Relaxed structures: YAs on Cd2SeTe(110)

The contact is strained to fit the semiconductor's face, in one or more orientations, and the learned potential PET-MAD chose the terminations. DFT then relaxed each cell, with the semiconductor's middle held.

A periodic cell with two interfaces (As23Cd32Se18Te17Y28), relaxed in r2SCAN:
118
Lattice="4.5008 6.3242 0 -9.0015 6.3242 0 -2.1175 4.9771 38.8479" pbc="T T T"
Te -2.25 1.58 0
Cd -4.501 6.213 0
Cd 0 6.213 0
Te -6.751 7.905 0
Te -2.25 7.905 0
Cd -4.501 12.537 0
Cd -2.25 3.273 2.25
Se -4.501 4.744 2.25
Se 0 4.743 2.25
Cd -6.751 9.598 2.25
Cd -2.25 9.598 2.25
Se -4.501 11.068 2.25
Cd -4.501 6.213 4.5
Cd 0 6.213 4.5
Te -6.751 7.905 4.5
Te -2.25 7.905 4.5
Te 2.25 7.905 4.5
Cd -4.501 12.537 4.5
Se 0.124 4.464 6.445
Cd -2.332 9.795 6.604
Se -4.468 4.667 6.652
Se -4.624 11.077 6.725
Cd -2.186 3.2 6.963
Cd -6.684 9.326 6.982
Cd -4.55 6.519 8.519
Te -2.07 7.784 8.509
Cd -0.263 5.667 8.728
Cd -4.492 12.327 9.092
Te -6.816 7.828 9.387
Te -1.773 3.598 9.916
Te 1.826 6.309 10.345
Se -4.013 10.477 10.903
Cd -2.029 8.779 11.058
Y -0.464 5.216 12.419
As -2.83 6.731 12.506
Y 1.912 8.34 12.559
Se -0.3 9.951 12.567
Y -5.044 8.423 12.666
Se -7.361 9.834 12.789
Cd -4.109 12.335 12.818
As -1.614 3.646 14.627
As 0.621 6.782 14.591
Y -1.652 8.398 14.604
Y -3.911 5.242 14.677
As -6.209 6.731 14.658
As -3.938 9.956 14.726
Y -8.404 8.327 14.876
Y -6.226 11.435 14.893
Y -0.549 5.216 16.836
As -2.773 6.799 16.801
Y 1.717 8.369 16.809
As -0.532 9.937 16.795
Y -2.795 11.498 16.846
Y -5.052 8.331 16.86
As -7.321 9.914 16.942
As -5.069 13.066 16.923
Y -3.915 5.198 18.937
Y -1.663 8.364 18.942
As -1.666 3.617 18.955
As -6.174 6.76 18.991
As 0.587 6.785 18.957
Y -8.434 8.33 19.023
As -3.922 9.925 19.003
Y -6.177 11.497 19.027
Y -0.536 5.2 21.062
As -2.789 6.774 21.09
Y -5.049 8.338 21.105
Y 1.706 8.352 21.063
As -7.307 9.915 21.143
As -0.536 9.939 21.087
Y -2.792 11.511 21.115
As -5.054 13.082 21.14
As -1.661 3.613 23.23
Y -3.921 5.198 23.156
Y -8.417 8.322 23.218
Y -1.663 8.352 23.182
Y -6.18 11.507 23.214
As -6.16 6.781 23.324
As 0.588 6.78 23.26
As -3.928 9.921 23.279
Y -0.575 5.154 25.236
Y 1.719 8.427 25.242
Se -7.339 9.942 25.336
Y -2.764 11.418 25.329
As -2.793 6.78 25.376
Y -5.046 8.42 25.383
As -0.514 9.91 25.385
Te -5.091 13.033 25.742
Y -3.912 5.216 27.288
Cd -1.574 8.261 27.302
Se 2.833 9.96 27.561
Se -3.665 9.844 27.703
Cd -2.058 13.352 27.811
Cd -7.953 9.483 28.112
Te 0.028 7.008 29.388
Cd -6.53 11.171 29.637
Te -4.458 13.123 29.748
Cd -2.622 11.006 30.016
Cd -1.829 5.051 30.142
Te -4.536 6.156 30.077
Cd 0.126 8.223 31.979
Cd -4.515 8.238 32.12
Se -6.611 9.822 32.097
Cd -4.266 14.59 32.127
Se -6.568 16.013 32.139
Se -2.219 9.584 32.181
Cd -2.118 4.866 34.348
Te -4.368 6.558 34.348
Cd -6.618 11.19 34.348
Cd -2.117 11.19 34.348
Te -8.869 12.882 34.348
Te -4.368 12.882 34.348
Cd -4.368 8.251 36.598
Cd 0.133 8.251 36.598
Se -6.618 9.721 36.598
Se -2.117 9.721 36.598
Cd -4.368 14.575 36.598
Se -6.618 16.045 36.598
